Relaxed surfaces of BaZn2As2 (I4/mmm)

Miller indices refer to the conventional cell with roughly a = 4.1 Å, c = 13.6 Å. A slab's termination, or an adsorbate's site, needn't be the most stable one. Unless it was free, the lattice is the bulk crystal's, which may come from another functional.

A (103) slab (6 As, 3 Ba and 6 Zn atoms), relaxed in r2SCAN:
15
Lattice="4.1126 0 0 -2.0563 9.1945 0 0 0 23.4239" pbc="T T F"
Zn 2.056 2.516 8.188
As 0 9.186 8.326
As 0 3.69 8.734
Ba 2.056 6.592 8.854
Zn 0 1.087 9.34
Zn 0 8.96 10.877
As 0 6.46 11.481
Ba 2.056 3.676 11.712
As 0 0.892 11.943
Zn 2.056 7.586 12.547
Zn 0 6.265 14.084
Ba 2.056 0.76 14.57
As 0 3.662 14.69
As 2.056 7.36 15.098
Zn 2.056 4.836 15.236

A (103) slab with H added as an adsorbate (12 As, 6 Ba, 1 H and 12 Zn atoms), relaxed in r2SCAN with the first 16 atoms held:
31
Lattice="8.2252 0 0 -2.0563 9.1945 0 0 0 23.4239" pbc="T T F"
Zn 2.056 2.516 6.938
Zn 6.169 2.516 6.938
As 0 9.186 7.076
As 4.113 9.186 7.076
As 0 3.69 7.484
As 4.113 3.69 7.484
Ba 2.056 6.592 7.604
Ba 6.169 6.592 7.604
Zn 0 1.087 8.09
Zn 4.113 1.087 8.09
Zn 0 8.96 9.627
Zn 4.113 8.96 9.627
As 0 6.46 10.231
As 4.113 6.46 10.231
Ba 2.056 3.676 10.462
Ba 6.169 3.676 10.462
As 0 0.859 10.683
As 4.112 0.895 10.66
Zn 6.167 7.534 11.324
Zn 2.058 7.582 11.307
Zn 0.082 6.136 12.891
Zn 4.032 6.13 12.885
Ba 2.057 0.715 13.333
Ba 6.164 0.766 13.327
As 0.035 3.642 13.312
As 4.077 3.635 13.316
As 6.165 7.27 13.829
As 2.063 7.361 13.807
Zn 6.167 4.735 13.922
Zn 2.057 4.682 14.557
H 2.056 4.71 16.105

A (103) slab with H added as an adsorbate (12 As, 6 Ba, 1 H and 12 Zn atoms), relaxed in r2SCAN with the first 16 atoms held:
31
Lattice="8.2252 0 0 -2.0563 9.1945 0 0 0 23.4239" pbc="T T F"
Zn 2.056 2.516 6.938
Zn 6.169 2.516 6.938
As 0 9.186 7.076
As 4.113 9.186 7.076
As 0 3.69 7.484
As 4.113 3.69 7.484
Ba 2.056 6.592 7.604
Ba 6.169 6.592 7.604
Zn 0 1.087 8.09
Zn 4.113 1.087 8.09
Zn 0 8.96 9.627
Zn 4.113 8.96 9.627
As 0 6.46 10.231
As 4.113 6.46 10.231
Ba 2.056 3.676 10.462
Ba 6.169 3.676 10.462
As -0.001 0.868 10.704
As 4.114 0.887 10.68
Zn 2.055 7.633 11.326
Zn 6.171 7.591 11.324
Zn 4.11 6.238 12.796
Zn 0.006 6.252 12.775
As 0.023 3.753 13.308
As 4.092 3.666 13.418
Ba 1.957 0.851 13.647
Ba 6.265 0.866 13.647
As 6.162 7.289 13.849
As 2.064 7.366 13.859
Zn 6.166 4.828 13.96
Zn 2.061 4.887 14.002
H 0 1.062 15.004

A (103) slab with Cl added as an adsorbate (12 As, 6 Ba, 1 Cl and 12 Zn atoms), relaxed in r2SCAN with the first 16 atoms held:
31
Lattice="8.2252 0 0 -2.0563 9.1945 0 0 0 23.4239" pbc="T T F"
Zn 2.056 2.516 6.938
Zn 6.169 2.516 6.938
As 0 9.186 7.076
As 4.113 9.186 7.076
As 0 3.69 7.484
As 4.113 3.69 7.484
Ba 2.056 6.592 7.604
Ba 6.169 6.592 7.604
Zn 0 1.087 8.09
Zn 4.113 1.087 8.09
Zn 0 8.96 9.627
Zn 4.113 8.96 9.627
As 0 6.46 10.231
As 4.113 6.46 10.231
Ba 2.056 3.676 10.462
Ba 6.169 3.676 10.462
As 4.092 0.831 10.717
As 0.016 0.854 10.698
Zn 6.189 7.57 11.33
Zn 2.037 7.543 11.374
Zn 0.039 6.2 12.825
Zn 4.082 6.19 12.824
As -0.046 3.673 13.193
As 4.168 3.673 13.191
Ba 6.165 0.732 13.307
Ba 2.068 0.941 13.807
Zn 6.174 4.815 13.949
As 2.059 7.219 13.923
As 6.178 7.321 13.854
Zn 2.061 4.516 14.273
Cl 2.07 2.939 16.086

A (103) slab with Cl added as an adsorbate (12 As, 6 Ba, 1 Cl and 12 Zn atoms), relaxed in r2SCAN with the first 16 atoms held:
31
Lattice="8.2252 0 0 -2.0563 9.1945 0 0 0 23.4239" pbc="T T F"
Zn 2.056 2.516 6.938
Zn 6.169 2.516 6.938
As 0 9.186 7.076
As 4.113 9.186 7.076
As 0 3.69 7.484
As 4.113 3.69 7.484
Ba 2.056 6.592 7.604
Ba 6.169 6.592 7.604
Zn 0 1.087 8.09
Zn 4.113 1.087 8.09
Zn 0 8.96 9.627
Zn 4.113 8.96 9.627
As 0 6.46 10.231
As 4.113 6.46 10.231
Ba 2.056 3.676 10.462
Ba 6.169 3.676 10.462
As 0.001 0.885 10.692
As 4.112 0.867 10.714
Zn 2.056 7.592 11.317
Zn 6.168 7.632 11.325
Zn -0.004 6.238 12.79
Zn 4.119 6.265 12.763
As 4.134 3.764 13.268
As -0.019 3.664 13.429
Ba 6.084 0.849 13.715
Ba 2.143 0.864 13.715
As 2.05 7.287 13.83
As 6.176 7.366 13.854
Zn 2.058 4.824 13.966
Zn 6.168 4.88 14.006
Cl 4.113 1.151 15.889

A (103) slab (12 As, 6 Ba and 12 Zn atoms), relaxed in r2SCAN with the first 16 atoms held:
30
Lattice="8.2252 0 0 -2.0563 9.1945 0 0 0 23.4239" pbc="T T F"
Zn 2.056 2.516 6.938
Zn 6.169 2.516 6.938
As 0 9.186 7.076
As 4.113 9.186 7.076
As 0 3.69 7.484
As 4.113 3.69 7.484
Ba 2.056 6.592 7.604
Ba 6.169 6.592 7.604
Zn 0 1.087 8.09
Zn 4.113 1.087 8.09
Zn 0 8.96 9.627
Zn 4.113 8.96 9.627
As 0 6.46 10.231
As 4.113 6.46 10.231
Ba 2.056 3.676 10.462
Ba 6.169 3.676 10.462
As 0 0.894 10.691
As 4.113 0.894 10.692
Zn 2.056 7.59 11.297
Zn 6.169 7.59 11.297
Zn 0 6.264 12.833
Zn 4.113 6.265 12.835
Ba 2.057 0.763 13.318
Ba 6.169 0.762 13.318
As 0.001 3.661 13.441
As 4.113 3.662 13.441
As 2.056 7.362 13.845
As 6.17 7.363 13.845
Zn 2.056 4.839 13.982
Zn 6.17 4.839 13.983

A (001) slab with H added as an adsorbate (16 As, 8 Ba, 1 H and 16 Zn atoms), relaxed in r2SCAN with the first 22 atoms held:
41
Lattice="5.8161 5.8161 0 -5.8161 5.8161 0 0 0 29.4357" pbc="T T F"
Ba 0 0 7.31
Ba 0 5.816 7.31
As 0 2.908 8.551
As -2.908 5.816 8.551
As 2.908 5.816 8.551
As 0 8.724 8.551
Zn -1.503 1.503 10.065
Zn 1.503 1.503 10.065
Zn -4.313 4.313 10.065
Zn -1.503 4.313 10.065
Zn 1.503 4.313 10.065
Zn 4.313 4.313 10.065
Zn -1.503 7.32 10.065
Zn 1.503 7.32 10.065
As 0 0 11.515
As 0 5.816 11.515
As -2.908 2.908 11.652
As 2.908 2.908 11.652
Ba 0 2.908 13.468
Ba -2.908 5.816 13.468
Ba 2.908 5.816 13.468
Ba 0 8.724 13.468
As -0.001 5.903 15.304
As 0 11.546 15.304
As -2.823 8.724 15.375
As 2.822 8.724 15.377
Zn -1.496 4.463 16.769
Zn 1.497 4.465 16.768
Zn -4.319 7.167 16.768
Zn 4.32 7.168 16.769
Zn -1.389 7.285 17.012
Zn 1.387 7.286 17.013
Zn -1.389 10.163 17.012
Zn 1.387 10.162 17.013
As 0.002 2.908 18.022
As -2.908 5.814 18.422
As 2.908 5.818 18.422
As -0.003 8.724 18.575
Ba -2.329 2.908 19.989
Ba 2.334 2.909 19.985
H -0.002 2.909 21.321

A (001) slab with Cl added as an adsorbate (16 As, 8 Ba, 1 Cl and 16 Zn atoms), relaxed in r2SCAN with the first 22 atoms held:
41
Lattice="5.8161 5.8161 0 -5.8161 5.8161 0 0 0 29.4357" pbc="T T F"
Ba 0 0 7.31
Ba 0 5.816 7.31
As 0 2.908 8.551
As -2.908 5.816 8.551
As 2.908 5.816 8.551
As 0 8.724 8.551
Zn -1.503 1.503 10.065
Zn 1.503 1.503 10.065
Zn -4.313 4.313 10.065
Zn -1.503 4.313 10.065
Zn 1.503 4.313 10.065
Zn 4.313 4.313 10.065
Zn -1.503 7.32 10.065
Zn 1.503 7.32 10.065
As 0 0 11.515
As 0 5.816 11.515
As -2.908 2.908 11.652
As 2.908 2.908 11.652
Ba 0 2.908 13.468
Ba -2.908 5.816 13.468
Ba 2.908 5.816 13.468
Ba 0 8.724 13.468
As 0 5.891 15.297
As 0 11.557 15.297
As -2.838 8.724 15.377
As 2.838 8.724 15.377
Zn -1.478 4.452 16.785
Zn 1.478 4.452 16.785
Zn -4.338 7.181 16.785
Zn 4.338 7.181 16.785
Zn -1.391 7.278 16.991
Zn 1.391 7.278 16.991
Zn -1.391 10.171 16.991
Zn 1.391 10.171 16.991
As 0 2.908 18.085
As -2.908 5.816 18.406
As 2.908 5.816 18.406
As 0 8.724 18.548
Ba -2.461 2.908 19.973
Ba 2.461 2.908 19.973
Cl 0 2.908 21.817

A (001) slab with Cl added as an adsorbate (16 As, 8 Ba, 1 Cl and 16 Zn atoms), relaxed in r2SCAN with the first 22 atoms held:
41
Lattice="5.8161 5.8161 0 -5.8161 5.8161 0 0 0 29.4357" pbc="T T F"
Ba 0 0 7.31
Ba 0 5.816 7.31
As 0 2.908 8.551
As -2.908 5.816 8.551
As 2.908 5.816 8.551
As 0 8.724 8.551
Zn -1.503 1.503 10.065
Zn 1.503 1.503 10.065
Zn -4.313 4.313 10.065
Zn -1.503 4.313 10.065
Zn 1.503 4.313 10.065
Zn 4.313 4.313 10.065
Zn -1.503 7.32 10.065
Zn 1.503 7.32 10.065
As 0 0 11.515
As 0 5.816 11.515
As -2.908 2.908 11.652
As 2.908 2.908 11.652
Ba 0 2.908 13.468
Ba -2.908 5.816 13.468
Ba 2.908 5.816 13.468
Ba 0 8.724 13.468
As -0.015 0.015 15.299
As 0.019 5.797 15.275
As -2.896 2.896 15.385
As 2.893 2.924 15.362
Zn -1.417 7.233 16.82
Zn -1.425 1.425 16.937
Zn 1.404 1.441 16.88
Zn -4.398 4.398 16.862
Zn -1.404 4.384 16.883
Zn 1.418 4.398 16.914
Zn 4.375 4.412 16.88
Zn 1.433 7.22 16.883
As -2.896 5.831 18.317
As -0.014 8.712 18.317
As 0.002 2.916 18.409
As 2.9 5.814 18.409
Ba -2.852 8.669 19.828
Ba -3.034 3.034 20.004
Cl -4.266 4.266 22.22

A (001) slab (16 As, 8 Ba and 16 Zn atoms), relaxed in r2SCAN with the first 22 atoms held:
40
Lattice="5.8161 5.8161 0 -5.8161 5.8161 0 0 0 29.4357" pbc="T T F"
Ba 0 0 7.31
Ba 0 5.816 7.31
As 0 2.908 8.551
As -2.908 5.816 8.551
As 2.908 5.816 8.551
As 0 8.724 8.551
Zn -1.503 1.503 10.065
Zn 1.503 1.503 10.065
Zn -4.313 4.313 10.065
Zn -1.503 4.313 10.065
Zn 1.503 4.313 10.065
Zn 4.313 4.313 10.065
Zn -1.503 7.32 10.065
Zn 1.503 7.32 10.065
As 0 0 11.515
As 0 5.816 11.515
As -2.908 2.908 11.652
As 2.908 2.908 11.652
Ba 0 2.908 13.468
Ba -2.908 5.816 13.468
Ba 2.908 5.816 13.468
Ba 0 8.724 13.468
As 0 0 15.285
As 0 5.816 15.285
As -2.904 2.908 15.421
As 2.904 2.908 15.421
Zn -1.4 1.407 16.878
Zn 1.4 1.407 16.878
Zn -4.407 4.413 16.866
Zn -1.4 4.409 16.878
Zn 1.4 4.409 16.878
Zn 4.407 4.413 16.866
Zn -1.409 7.219 16.866
Zn 1.409 7.219 16.866
As 0 2.908 18.397
As -2.908 5.816 18.385
As 2.908 5.816 18.385
As 0 8.724 18.374
Ba -2.905 8.724 19.625
Ba 2.905 8.724 19.625
